Relaxed point defects in CaHfO3 (Pnma)

Each is one defect in a periodic cell, named by the atoms that it adds and removes. Nearby atoms may have rearranged, and its site needn't be the most stable one. Unless it was free, the lattice is the bulk crystal's, which may come from another functional.

O in place of one Ca atom (Ca15Hf16O49, charge -4), loosely relaxed in r2SCAN:
80
Lattice="0 0 11.11 -5.7349 -7.9681 5.555 5.7349 -7.9681 5.555" pbc="T T T"
Ca -0.185 -1.935 2.874
O 1.169 -3.612 3.925
O -1.707 -3.554 4.47
O -0.211 -5.958 5.013
Hf -0.04 -7.964 5.631
Ca 3.089 -5.937 5.617
Ca -2.514 -5.81 5.61
Hf 0.007 -3.929 5.613
Hf -5.627 -7.878 5.788
O -3.564 -7.654 6.138
O 0.147 -1.994 6.219
O 1.667 -4.401 6.723
O 4.041 -7.589 6.767
O 1.494 -7.408 6.839
O -1.188 -4.416 7.228
O -1.208 -7.618 7.252
O -2.793 -9.95 7.753
O 3.095 -9.942 7.826
O -5.22 -7.89 7.783
Hf -3.221 -7.906 8.196
Hf -2.866 -11.922 8.313
Hf 2.86 -11.911 8.335
Hf 2.879 -7.905 8.329
Ca 0.173 -6.025 8.276
Ca -0.406 -9.827 8.425
Ca -0.298 -1.957 8.512
O -2.994 -5.97 8.858
O 2.647 -5.955 8.975
O 1.148 -11.489 9.422
O 1.192 -8.41 9.49
O 1.184 -3.549 9.481
O -1.662 -11.5 9.926
O -4.292 -8.635 9.854
O -1.65 -8.377 9.962
O 4.087 -8.362 9.969
O -1.704 -3.565 9.992
O -0.166 -13.921 10.554
O -0.224 -5.967 10.566
Ca 2.566 -9.946 11.046
Hf 0.013 -11.975 11.14
Ca -3.004 -9.975 11.09
Hf -0.029 -7.968 11.101
Hf -5.676 -7.945 11.098
Ca -2.596 -6.029 11.146
Hf -0.001 -3.975 11.118
Ca 3.215 -5.996 11.232
O 0.176 -2.008 11.614
O 0.172 -9.945 11.69
O 1.787 -12.201 12.129
O 1.7 -7.543 12.244
O 1.684 -4.454 12.24
O -4.055 -7.456 12.331
O -1.298 -12.275 12.642
O 4.554 -7.522 12.748
O -1.179 -7.517 12.767
O -1.154 -4.405 12.792
O 3.062 -9.957 13.321
O -2.682 -9.942 13.388
Ca 0.301 -5.976 13.841
Hf -2.846 -11.97 13.913
Hf 2.793 -11.974 13.899
Hf 2.915 -7.981 13.907
Hf -2.901 -7.947 13.944
Ca -0.28 -9.902 13.993
O 2.684 -5.96 14.425
O -3.055 -5.939 14.475
O -4.567 -8.398 14.992
O 1.226 -11.377 15.064
O 1.253 -8.354 15.103
O -1.564 -8.465 15.438
O 4.158 -8.434 15.419
O -1.649 -11.501 15.536
O -0.156 -13.926 16.288
Ca -3.148 -9.877 16.534
Hf 0.052 -11.949 16.644
Ca 2.714 -9.836 16.618
O 0.245 -9.945 17.283
O 1.745 -12.372 17.78
O -1.178 -12.33 18.312
Ca 0.272 -13.953 19.359

O in place of one Ca atom (Ca15Hf16O49, charge +1, atomic moments summing to 0.9 μB), loosely relaxed in r2SCAN:
80
Lattice="0 0 11.11 -5.7349 -7.9681 5.555 5.7349 -7.9681 5.555" pbc="T T T"
Ca -0.306 -2.019 2.835
O 1.193 -3.567 3.909
O -1.671 -3.571 4.408
O -0.193 -5.966 5.004
Hf 0.025 -0.167 5.549
Hf -5.698 -7.95 5.588
Hf 0.001 -7.929 5.564
Ca -2.571 -5.997 5.628
Ca 3.133 -6.044 5.574
Hf 0.022 -4.017 5.568
O 0.214 -2.001 6.17
O -3.926 -7.69 6.576
O 1.666 -7.522 6.703
O 1.809 -4.371 6.654
O 4.455 -7.64 7.111
O -1.17 -7.584 7.212
O -1.117 -4.379 7.236
O -2.607 -9.991 7.835
O 3.016 -9.979 7.791
Hf 2.852 -7.957 8.339
Hf -2.937 -7.926 8.347
Ca 0.186 -6.017 8.315
Ca -0.295 -9.861 8.44
Hf 2.775 -3.953 8.436
Ca -0.331 -2.048 8.476
O -2.938 -5.97 8.892
O 2.604 -5.962 8.916
O 1.129 -11.534 9.427
O -4.524 -8.516 9.499
O 1.183 -8.402 9.496
O 1.156 -3.564 9.478
O -1.686 -8.403 9.977
O 4.073 -8.395 9.963
O -1.677 -3.553 9.983
O -1.685 -11.664 10.069
O -0.173 -13.946 10.587
O -0.185 -5.989 10.605
Ca -3.083 -10.033 11.001
Hf 0.123 -11.99 11.067
Ca 2.607 -9.989 11.051
Hf -0.028 -8 11.127
Hf -0.026 -3.984 11.147
Ca -2.56 -5.978 11.188
Ca 3.036 -5.991 11.213
O 0.139 -10.018 11.695
O 0.187 -2.002 11.67
O 1.847 -12.252 12.109
O 1.662 -7.582 12.248
O -4.091 -7.479 12.2
O 1.666 -4.412 12.269
O 4.527 -7.422 12.596
O -1.193 -7.548 12.772
O -1.207 -4.424 12.766
O -0.894 -12.608 13.219
O -2.599 -10.003 13.288
O 3.117 -9.945 13.32
Ca 0.287 -5.988 13.809
O -0.165 -13.665 13.928
Hf 2.819 -11.978 13.893
Hf -2.899 -7.98 13.877
Hf 2.886 -7.974 13.854
Ca -0.266 -9.872 13.982
O -3.107 -5.99 14.45
O 2.68 -5.989 14.416
O -4.575 -8.427 14.978
O 1.214 -8.352 15.034
O 1.241 -11.363 15.071
O -0.336 -13.727 15.257
O -1.679 -8.369 15.511
O 4.102 -8.359 15.473
O -1.723 -11.409 15.577
Ca 2.665 -9.894 16.573
Hf 0.003 -11.778 16.653
Ca -3.144 -9.867 16.674
O 0.219 -9.932 17.266
O 1.628 -12.449 17.763
O -1.196 -12.469 18.191
Ca 0.251 -13.966 19.342
Hf -2.854 -11.967 19.443
Hf 2.851 -11.972 19.424

O in place of one Ca atom (Ca15Hf16O49, charge -1, atomic moments summing to 0.9 μB), loosely relaxed in r2SCAN:
80
Lattice="0 0 11.11 -5.7349 -7.9681 5.555 5.7349 -7.9681 5.555" pbc="T T T"
Ca -0.317 -2.038 2.855
O 1.155 -3.605 3.904
O -1.704 -3.554 4.421
O -0.258 -5.982 4.997
Hf -0.026 -7.978 5.58
Ca -2.603 -5.986 5.588
Hf -0.027 -3.988 5.579
Ca 3.158 -5.982 5.657
O 0.186 -2.015 6.135
O -3.919 -7.724 6.525
O 1.655 -7.519 6.695
O 1.656 -4.446 6.695
O 4.466 -7.607 7.118
O -1.219 -7.533 7.224
O -1.219 -4.428 7.226
O -2.679 -9.994 7.742
O 3.048 -9.958 7.794
Ca 0.255 -5.982 8.25
Hf -2.953 -8.1 8.286
Hf 2.881 -7.941 8.334
Hf 2.881 -4.025 8.334
Hf 2.824 -11.924 8.35
Ca -0.299 -9.984 8.418
Ca -0.301 -1.983 8.416
O -4.039 -5.969 8.512
O 2.599 -5.983 8.929
O -2.75 -5.991 9.058
O 1.141 -11.527 9.431
O -4.512 -8.566 9.498
O 1.164 -8.411 9.461
O 1.164 -3.556 9.461
O -1.693 -8.471 9.94
O -1.695 -3.5 9.941
O -1.69 -11.537 9.955
O 4.043 -8.406 9.978
O -0.178 -13.951 10.521
O -0.293 -5.984 10.533
Ca 2.547 -9.97 11.007
Hf -0.009 -15.915 11.147
Hf -0.008 -11.99 11.149
Ca -3.147 -10 11.052
Hf -5.725 -7.968 11.063
Hf -0.026 -7.986 11.081
Hf -0.024 -3.982 11.082
Ca 3.168 -5.984 11.187
Ca -2.543 -5.982 11.429
O 0.181 -9.96 11.677
O 0.179 -2.009 11.675
O 1.815 -12.221 12.084
O -4.032 -7.579 12.218
O 1.674 -7.534 12.222
O 1.675 -4.434 12.222
O -1.268 -12.326 12.675
O -1.194 -7.555 12.76
O 4.55 -7.58 12.753
O -1.193 -4.413 12.762
O -2.688 -9.976 13.347
O 3.053 -9.943 13.296
Hf 2.783 -11.835 13.847
Ca 0.262 -5.986 13.824
Hf -2.912 -8.011 13.903
Hf 2.857 -7.952 13.883
Hf 2.858 -4.017 13.883
Ca -0.318 -9.93 13.965
O -3.085 -5.983 14.393
O 2.665 -5.984 14.454
O -4.598 -8.406 14.979
O 1.15 -8.358 15.011
O 1.224 -11.361 15.058
O -1.69 -11.527 15.53
O -1.706 -8.41 15.531
O 4.043 -8.401 15.508
O -0.179 -13.951 16.258
Hf 0.01 -11.965 16.619
Ca -3.186 -9.964 16.563
Ca 2.59 -9.937 16.61
O 0.184 -9.95 17.248
O 1.702 -12.354 17.776
O -1.183 -12.356 18.31
Ca 0.255 -13.954 19.318

O in place of one Ca atom (Ca15Hf16O49, charge -3, atomic moments summing to 0.9 μB), relaxed in r2SCAN:
80
Lattice="0 0 11.11 -5.7349 -7.9681 5.555 5.7349 -7.9681 5.555" pbc="T T T"
Ca -0.17 -1.875 2.849
O 1.153 -3.577 3.91
O -1.718 -3.564 4.475
O -0.223 -5.958 5.015
Hf -0.037 -7.965 5.619
Ca 3.103 -5.964 5.643
Ca -2.522 -5.809 5.604
Hf 0.003 -3.931 5.598
O -3.599 -7.713 6.186
O 0.17 -1.991 6.208
O 1.666 -4.406 6.712
O 1.53 -7.421 6.8
O 4.133 -7.621 6.853
O -1.189 -4.399 7.224
O -1.185 -7.594 7.269
O -5.009 -7.689 7.629
O -2.756 -9.948 7.777
O 3.073 -9.95 7.818
Hf -2.867 -11.926 8.333
Hf 2.862 -11.911 8.343
Hf -3.047 -7.909 8.29
Hf 2.856 -7.924 8.334
Ca 0.197 -5.987 8.276
Ca -0.36 -9.898 8.429
Ca -0.32 -1.98 8.482
O -2.929 -5.962 8.896
O 2.623 -5.964 8.963
O 1.147 -11.505 9.433
O 1.184 -8.428 9.498
O 1.174 -3.546 9.479
O -4.348 -8.604 9.779
O -1.672 -11.499 9.95
O 4.121 -8.373 9.928
O -1.671 -8.381 9.963
O -1.697 -3.549 9.993
O -0.183 -13.927 10.53
O -0.214 -5.97 10.577
Ca -3.058 -9.972 11.084
Ca 2.565 -9.962 11.051
Hf -0.023 -7.971 11.109
Hf -5.686 -7.943 11.116
Hf -0.004 -3.973 11.12
Hf 0.048 -15.859 11.216
Hf 0.005 -11.978 11.153
Ca -2.581 -5.992 11.187
Ca 3.198 -5.979 11.223
O 0.19 -1.992 11.641
O 0.173 -9.949 11.694
O 1.784 -12.221 12.138
O 1.695 -7.538 12.238
O 1.696 -4.425 12.235
O -4.042 -7.471 12.306
O -1.295 -12.295 12.656
O -1.178 -7.535 12.779
O 4.543 -7.533 12.755
O -1.165 -4.412 12.784
O 3.056 -9.954 13.33
O -2.686 -9.946 13.385
Ca 0.286 -5.971 13.843
Hf -2.85 -11.974 13.908
Hf 2.791 -11.975 13.901
Hf -2.903 -7.956 13.936
Hf 2.89 -7.977 13.902
Ca -0.294 -9.912 13.995
O 2.666 -5.962 14.441
O -3.063 -5.949 14.471
O -4.608 -8.38 14.967
O 1.227 -11.381 15.071
O 1.211 -8.354 15.076
O 4.12 -8.429 15.449
O -1.661 -11.512 15.539
O -1.627 -8.445 15.491
O -0.173 -13.93 16.3
Hf 0.04 -11.955 16.64
Ca -3.154 -9.939 16.57
Ca 2.661 -9.889 16.612
O 0.231 -9.942 17.274
O 1.736 -12.36 17.783
O -1.175 -12.317 18.326
Ca 0.278 -13.936 19.338

O in place of one Hf atom (Ca16Hf15O49, charge +2, atomic moments summing to 1.6 μB), loosely relaxed in r2SCAN:
80
Lattice="0 0 11.11 -5.7349 -7.9681 5.555 5.7349 -7.9681 5.555" pbc="T T T"
Ca -0.278 -2.019 2.921
O 1.194 -3.548 3.917
O -1.655 -3.606 4.409
O -0.156 -5.983 5.036
Ca 3.062 -6.062 5.506
Ca -2.532 -5.919 5.573
Hf 0.025 -3.976 5.573
Hf 0.008 -0.019 5.555
O 0.198 -1.999 6.127
O 1.738 -4.423 6.642
O 1.706 -7.59 6.688
O -4.31 -7.413 6.669
O -1.28 -7.511 7.15
O 4.976 -7.524 7.216
O -1.18 -4.414 7.194
O -2.689 -9.931 7.732
O 3.165 -9.95 7.74
Ca 0.281 -5.951 8.177
Hf -2.836 -3.964 8.325
Hf 2.883 -4.006 8.307
Ca -0.297 -10.077 8.39
Hf 2.734 -8.051 8.395
Hf -2.816 -8.003 8.455
Ca -0.279 -1.9 8.476
O 2.75 -6.041 8.81
O -3.052 -5.989 8.887
O 1.139 -8.47 9.414
O -4.56 -8.397 9.447
O 1.15 -3.636 9.395
O 1.235 -11.484 9.503
O 4.057 -8.409 9.935
O -1.662 -11.555 9.969
O -1.693 -8.488 9.982
O -1.685 -3.48 9.972
O -0.465 -13.781 10.383
O -0.248 -6.035 10.441
Ca 2.643 -10.016 11.022
Hf -0.039 -4.103 11.026
Ca -3.17 -10.016 11.078
Hf -0.014 -7.973 11.13
Ca 3.174 -5.902 11.123
Hf 0.026 -11.877 11.163
Ca -2.629 -5.972 11.231
O 0.241 -9.941 11.704
O 0.156 -15.596 11.767
O 0.388 -2.203 11.825
O 1.714 -7.495 12.112
O 1.71 -12.426 12.222
O -4.015 -7.571 12.181
O 1.653 -4.367 12.197
O -1.137 -7.532 12.72
O -1.217 -4.484 12.692
O -1.098 -12.342 12.814
O 4.571 -7.608 12.791
O -2.611 -9.998 13.321
O 3.022 -9.957 13.309
Hf 2.801 -7.942 13.758
Hf -2.888 -8.002 13.879
Ca 0.203 -5.95 13.851
Hf -2.861 -4.001 13.877
Hf 2.841 -3.969 13.856
Ca 0.345 -13.743 13.984
Ca -0.29 -9.986 13.995
O 2.578 -5.954 14.325
O -3.053 -5.974 14.416
O -4.504 -8.436 14.888
O 1.157 -11.595 15.008
O 1.206 -8.387 15.014
O -1.653 -8.402 15.508
O -1.733 -11.585 15.572
O 3.758 -8.271 15.622
O -0.203 -13.951 16.191
Ca -3.229 -9.909 16.485
Ca 2.547 -10.016 16.626
Hf -0.03 -11.941 16.707
Hf -0.022 -7.984 16.671
O 0.198 -9.961 17.225
O 1.69 -12.33 17.792
O -1.165 -12.367 18.359
Ca 0.302 -14.06 19.37

O in place of one Hf atom (Ca16Hf15O49, charge -2), loosely relaxed in r2SCAN:
80
Lattice="0 0 11.11 -5.7349 -7.9681 5.555 5.7349 -7.9681 5.555" pbc="T T T"
Ca -0.321 -1.801 2.628
O 1.158 -3.482 3.881
O -1.736 -3.6 4.459
O -0.222 -5.948 5.009
Hf -0.027 -7.949 5.541
Ca -2.545 -5.778 5.519
Hf 0.023 -3.933 5.553
Ca 3.403 -6.343 5.669
O 0.216 -1.972 6.154
O -3.809 -7.456 6.394
O 1.709 -4.418 6.639
O 1.653 -7.55 6.706
O -1.205 -7.541 7.205
O -1.204 -4.408 7.178
O 4.447 -7.569 7.509
O -2.722 -9.943 7.736
O 3.017 -9.972 7.815
Ca 0.257 -5.919 8.191
Hf 2.839 -4.001 8.322
Ca -0.293 -10.056 8.362
Hf -2.833 -7.972 8.381
Hf 2.793 -7.961 8.414
Ca -0.358 -1.812 8.702
O -3.101 -5.985 8.87
O 2.538 -5.969 8.962
O -4.639 -8.315 9.35
O 1.139 -3.571 9.396
O 1.15 -11.604 9.478
O 1.078 -8.549 9.468
O -1.652 -11.568 9.971
O -1.749 -8.457 9.976
O -1.737 -3.6 10.019
O 3.931 -8.379 10.126
O -0.267 -6.033 10.439
O 0.305 -13.998 10.661
Ca -3.167 -10.01 11.034
Ca 2.576 -9.986 11.071
Hf 5.708 -7.987 11.114
Hf 0.006 -7.937 11.089
Hf 0.023 -4.008 11.115
Hf 0 -11.855 11.185
Ca 3.171 -5.992 11.2
Ca -2.58 -5.922 11.181
O 0.474 -15.049 11.627
O 0.208 -2.154 11.632
O 0.188 -9.963 11.743
O -3.993 -7.538 12.106
O 1.715 -12.294 12.24
O 1.677 -7.525 12.169
O 1.673 -4.54 12.263
O -1.189 -12.519 12.719
O -1.142 -7.5 12.703
O -1.197 -4.452 12.743
O 4.568 -7.521 12.778
O -2.564 -10.01 13.252
O 3.042 -9.949 13.348
Ca 0.23 -14.017 13.837
Hf -2.859 -7.996 13.814
Ca 0.257 -5.994 13.831
Hf 2.865 -11.933 13.9
Hf 2.838 -7.95 13.903
Hf -2.867 -3.984 13.867
Hf 2.831 -3.995 13.871
Ca -0.306 -9.938 14.037
O -3.018 -5.984 14.358
O 2.659 -5.956 14.479
O -4.493 -8.391 14.766
O 1.074 -8.31 14.947
O 1.144 -11.535 15.003
O -1.722 -11.522 15.53
O -1.67 -8.401 15.478
O 3.842 -8.336 15.534
O -0.235 -13.941 16.119
Ca -3.406 -9.689 16.498
Ca 2.641 -9.921 16.637
Hf -0.028 -11.949 16.663
O 0.213 -9.948 17.189
O 1.684 -12.353 17.776
O -1.159 -12.364 18.354
Ca 0.343 -14.095 19.424

O in place of one Hf atom (Ca16Hf15O49, charge -4), loosely relaxed in r2SCAN:
80
Lattice="0 0 11.11 -5.7349 -7.9681 5.555 5.7349 -7.9681 5.555" pbc="T T T"
Ca -0.257 -1.809 2.648
Hf 2.864 -3.984 2.815
O 1.125 -3.535 3.899
O -1.737 -3.644 4.487
O -0.259 -6.003 5.064
Hf -0.011 -7.991 5.576
Ca -2.71 -5.882 5.561
Hf 0.009 -3.98 5.589
Hf -0.019 -0.041 5.559
Ca 3.485 -6.513 5.716
O 0.199 -2.012 6.203
O 1.712 -7.647 6.707
O 1.673 -4.474 6.687
O -3.809 -7.478 6.751
O -1.209 -4.475 7.205
O -1.029 -7.676 7.349
O 4.517 -7.629 7.493
O -2.742 -9.955 7.741
O 3.083 -10.004 7.811
Ca 0.294 -5.948 8.237
Hf 2.866 -4.019 8.318
Ca -0.307 -9.981 8.364
Hf -2.82 -7.958 8.366
Hf 2.846 -8.003 8.435
Hf -2.858 -3.984 8.357
Ca -0.359 -1.835 8.709
O -3.075 -5.965 8.951
O 2.582 -6.004 8.961
O 1.151 -3.602 9.398
O 1.211 -11.525 9.474
O 1.132 -8.529 9.492
O -4.577 -8.412 9.463
O -1.697 -11.231 9.92
O -0.745 -13.534 9.956
O -1.692 -3.603 10.006
O 3.969 -8.451 10.127
O -1.735 -8.365 10.094
O -0.208 -6.038 10.491
O 0.347 -14.018 10.856
Ca -3.196 -9.92 11.031
Hf -0.06 -11.93 11.072
Ca 2.543 -10.042 11.095
Hf 0.012 -7.99 11.122
Hf 0.057 -4.027 11.121
Ca -2.529 -5.981 11.197
Ca 3.173 -5.983 11.224
O 0.148 -2.16 11.633
O 0.196 -9.978 11.732
O -3.973 -7.583 12.14
O 1.722 -7.554 12.183
O 1.696 -12.249 12.272
O 1.684 -4.53 12.286
O -1.201 -12.506 12.701
O -1.187 -4.487 12.748
O -1.093 -7.528 12.783
O 4.578 -7.526 12.787
O -2.55 -10.023 13.261
O 3.078 -9.959 13.346
Ca 0.353 -14.109 13.578
Hf -2.821 -8.034 13.848
Hf 2.845 -7.948 13.914
Ca 0.269 -5.979 13.877
Hf -2.839 -3.999 13.888
Ca -0.263 -10.001 14.009
O -2.986 -6.007 14.371
O 2.578 -5.964 14.483
O -4.486 -8.379 14.784
O 1.072 -8.341 14.96
O 1.212 -11.484 15.061
O -1.65 -11.58 15.483
O 3.84 -8.419 15.533
O -1.696 -8.421 15.555
O -0.208 -13.983 16.091
Ca 2.641 -9.988 16.635
Ca -3.538 -9.449 16.648
Hf -0.01 -11.989 16.65
O 0.236 -9.997 17.205
O 1.694 -12.419 17.799
O -1.18 -12.389 18.321
Ca 0.445 -14.116 19.326

O in place of one Hf atom (Ca16Hf15O49, charge -6), loosely relaxed in r2SCAN:
80
Lattice="0 0 11.11 -5.7349 -7.9681 5.555 5.7349 -7.9681 5.555" pbc="T T T"
Ca -0.267 -1.853 2.726
O 1.216 -3.594 3.992
O -1.714 -3.655 4.434
O -0.258 -6.016 5.077
Hf 0.005 -7.991 5.57
Ca -2.903 -5.899 5.555
Hf -0.005 -3.992 5.61
Ca 3.697 -6.584 5.673
O 0.16 -2.01 6.193
O -3.713 -7.621 6.729
O 1.778 -7.636 6.659
O 1.622 -4.466 6.765
O -1.183 -4.486 7.234
O -0.958 -7.739 7.391
O 4.552 -7.659 7.504
O -2.699 -9.99 7.786
O 3.056 -10 7.812
Ca -0.252 -9.979 8.282
Ca 0.303 -5.97 8.272
Hf -2.864 -3.99 8.337
Hf 2.879 -4.032 8.324
Hf -2.795 -8.043 8.375
Hf 2.862 -7.995 8.429
Hf -2.7 -12.05 8.548
Ca -0.338 -1.913 8.669
O -3.085 -5.973 8.869
O 2.597 -6.007 8.99
O 1.186 -11.526 9.431
O 1.094 -8.485 9.439
O -4.567 -8.43 9.476
O 1.192 -3.579 9.462
O -1.371 -13.123 9.687
O -1.636 -10.843 9.944
O -1.665 -3.594 9.995
O 3.994 -8.486 10.1
O -1.805 -8.15 10.192
O -0.153 -6.017 10.542
O 0.44 -13.917 11.029
Hf -0.175 -11.977 10.966
Ca 2.507 -10.072 11.097
Ca -3.242 -9.835 11.059
Hf 0.01 -8.02 11.133
Hf 5.708 -7.961 11.136
Ca -2.523 -6.006 11.136
Hf 0.089 -4.013 11.172
Ca 3.155 -5.926 11.297
O 0.201 -9.966 11.726
O 0.154 -2.146 11.708
O 1.801 -7.679 12.058
O -3.957 -7.635 12.139
O 1.741 -12.126 12.236
O 1.696 -4.469 12.323
O -1.211 -12.45 12.713
O -1.209 -4.489 12.746
O -1.048 -7.544 12.844
O 4.572 -7.505 12.786
O -2.58 -10.013 13.275
O 3.139 -9.978 13.322
Ca 0.427 -14.139 13.352
Hf -2.824 -8.031 13.851
Hf 2.797 -7.995 13.859
Ca 0.204 -5.892 13.908
Ca -0.281 -10.049 13.974
O 2.381 -6.084 14.272
O -3.082 -6.017 14.363
O -4.466 -8.453 14.834
O 1.23 -11.469 15.033
O 1.103 -8.445 14.972
O 3.94 -8.389 15.444
O -1.623 -11.554 15.461
O -1.688 -8.412 15.557
O -0.212 -13.982 16.074
Hf 0.014 -12.014 16.636
Ca 2.654 -9.979 16.607
Ca -3.471 -9.59 16.681
O 0.263 -9.994 17.164
O 1.781 -12.33 17.682
O -1.194 -12.309 18.239
Hf 2.836 -11.984 19.404
Ca 0.236 -14.375 19.911

O in place of one Hf atom (Ca16Hf15O49, charge +3, atomic moments summing to 2.4 μB), loosely relaxed in r2SCAN:
80
Lattice="0 0 11.11 -5.7349 -7.9681 5.555 5.7349 -7.9681 5.555" pbc="T T T"
Ca -0.263 -1.99 2.925
O 1.183 -3.548 3.897
O -1.672 -3.614 4.412
O -0.154 -5.977 5.018
Ca 3.056 -6.06 5.5
Hf -0.015 -7.968 5.568
Ca -2.515 -5.903 5.602
Hf 0.029 -3.986 5.551
O 0.208 -1.999 6.09
O -4.291 -7.464 6.607
O 1.74 -4.405 6.629
O 1.685 -7.568 6.718
O -1.292 -7.495 7.145
O 5.013 -7.553 7.197
O -1.17 -4.373 7.201
O 3.159 -9.956 7.754
O -2.684 -9.921 7.755
Ca 0.27 -5.94 8.184
Hf 2.868 -4.023 8.306
Ca -0.297 -10.065 8.385
Hf 2.738 -8.048 8.399
Ca -0.317 -2.043 8.367
Hf -2.817 -7.996 8.46
O 2.769 -6.038 8.812
O -3.071 -5.982 8.862
O 1.15 -8.471 9.433
O 1.116 -3.708 9.375
O 1.217 -11.489 9.49
O -4.553 -8.369 9.461
O 4.068 -8.387 9.942
O -1.666 -11.561 9.97
O -1.699 -8.463 10
O -1.698 -3.501 9.969
O -0.449 -13.782 10.375
O -0.255 -6.044 10.462
Ca 2.641 -10.005 11.022
Hf -0.048 -4.103 11.03
Ca -3.169 -10.019 11.086
Hf -5.719 -7.978 11.127
Hf 0.005 -7.973 11.118
Ca 3.164 -5.895 11.122
Hf 0.025 -11.877 11.157
Ca -2.655 -5.932 11.178
O 0.17 -15.635 11.743
O 0.226 -9.936 11.704
O 0.418 -2.231 11.832
O 1.725 -7.506 12.118
O 1.695 -12.436 12.22
O -4 -7.548 12.213
O 1.653 -4.353 12.193
O -1.242 -4.521 12.692
O -1.117 -12.302 12.808
O -1.106 -7.553 12.769
O 4.62 -7.635 12.845
O 3.032 -9.96 13.31
O -2.716 -9.951 13.387
Hf -2.784 -7.913 13.84
Hf 2.824 -7.946 13.763
Ca 0.259 -5.921 13.838
Hf 2.871 -11.94 13.87
Hf -2.861 -3.991 13.878
Hf 2.842 -3.957 13.863
Ca 0.311 -13.749 13.991
Ca -0.282 -9.977 13.998
O 2.604 -5.95 14.311
O -3.142 -5.998 14.477
O -4.43 -8.679 14.911
O 1.149 -11.585 15.002
O 1.221 -8.389 15.025
O -1.645 -8.378 15.507
O -1.732 -11.586 15.558
O 3.678 -8.244 15.657
O -0.203 -13.942 16.214
Ca -3.146 -9.952 16.537
Ca 2.545 -10.029 16.623
Hf -0.032 -11.924 16.693
O 0.188 -9.95 17.223
O 1.674 -12.331 17.801
O -1.178 -12.33 18.342
Ca 0.274 -13.932 19.293

O in place of one Hf atom (Ca16Hf15O49, charge +1, atomic moments summing to 0.9 μB), loosely relaxed in r2SCAN:
80
Lattice="0 0 11.11 -5.7349 -7.9681 5.555 5.7349 -7.9681 5.555" pbc="T T T"
Ca -0.281 -2.003 2.941
O 1.178 -3.548 3.912
O -1.666 -3.594 4.399
O -0.223 -5.972 5.018
Ca 3.312 -6.214 5.493
Ca -2.584 -5.918 5.61
Hf 0.025 -3.986 5.577
Hf -0.002 -0.015 5.572
O 0.185 -2.003 6.146
O 1.735 -7.612 6.65
O 1.733 -4.461 6.631
O -4.3 -7.457 6.713
O -1.269 -7.515 7.159
O -1.183 -4.419 7.204
O 4.968 -7.568 7.293
O 3.159 -9.962 7.716
O -2.667 -9.924 7.725
Ca 0.277 -5.983 8.168
Hf -2.854 -3.964 8.314
Hf 2.845 -4.034 8.298
Hf -2.872 -11.911 8.354
Ca -0.309 -10.015 8.372
Hf 2.76 -8.054 8.379
Hf -2.835 -8.002 8.443
Ca -0.406 -1.913 8.504
O 2.748 -6.043 8.819
O -3.093 -5.982 8.855
O 1.142 -8.432 9.391
O 1.127 -3.638 9.399
O 1.228 -11.434 9.458
O -4.523 -8.446 9.501
O -1.68 -11.413 9.944
O 4.061 -8.42 9.927
O -1.707 -8.413 9.993
O -1.701 -3.492 9.984
O -0.249 -6.029 10.43
O -0.239 -13.785 10.467
Ca 2.615 -10.019 11.042
Hf -0.051 -4.11 11.031
Hf 0.004 -11.925 11.071
Ca -3.172 -9.979 11.087
Hf 0.036 -7.967 11.128
Ca -2.647 -5.963 11.17
Ca 3.19 -5.936 11.171
O 0.233 -9.91 11.685
O 0.154 -15.716 11.825
O 0.453 -2.279 11.882
O 1.703 -7.457 12.127
O 1.706 -12.354 12.223
O -4.024 -7.556 12.226
O 1.655 -4.365 12.216
O 4.539 -7.57 12.735
O -1.144 -7.512 12.737
O -1.238 -4.539 12.694
O -1.14 -12.259 12.781
O 3.014 -9.97 13.299
O -2.733 -9.942 13.406
Hf -2.774 -7.899 13.842
Ca 0.288 -5.949 13.847
Ca 0.312 -13.704 13.923
Hf 2.829 -7.97 13.884
Hf -2.869 -3.989 13.859
Ca -0.287 -10.025 13.953
O 2.64 -5.94 14.381
O -3.139 -5.988 14.473
O -4.45 -8.613 14.932
O 1.05 -8.341 14.917
O 1.148 -11.586 14.995
O -1.723 -11.604 15.547
O -1.714 -8.365 15.543
O 3.853 -8.36 15.487
O -0.183 -13.951 16.149
Ca -3.157 -9.983 16.519
Ca 2.58 -9.893 16.556
Hf -0.025 -7.965 16.625
Hf -0.009 -11.942 16.698
O 0.184 -9.953 17.195
O 1.678 -12.373 17.796
O -1.178 -12.361 18.339
Ca 0.21 -14.012 19.404
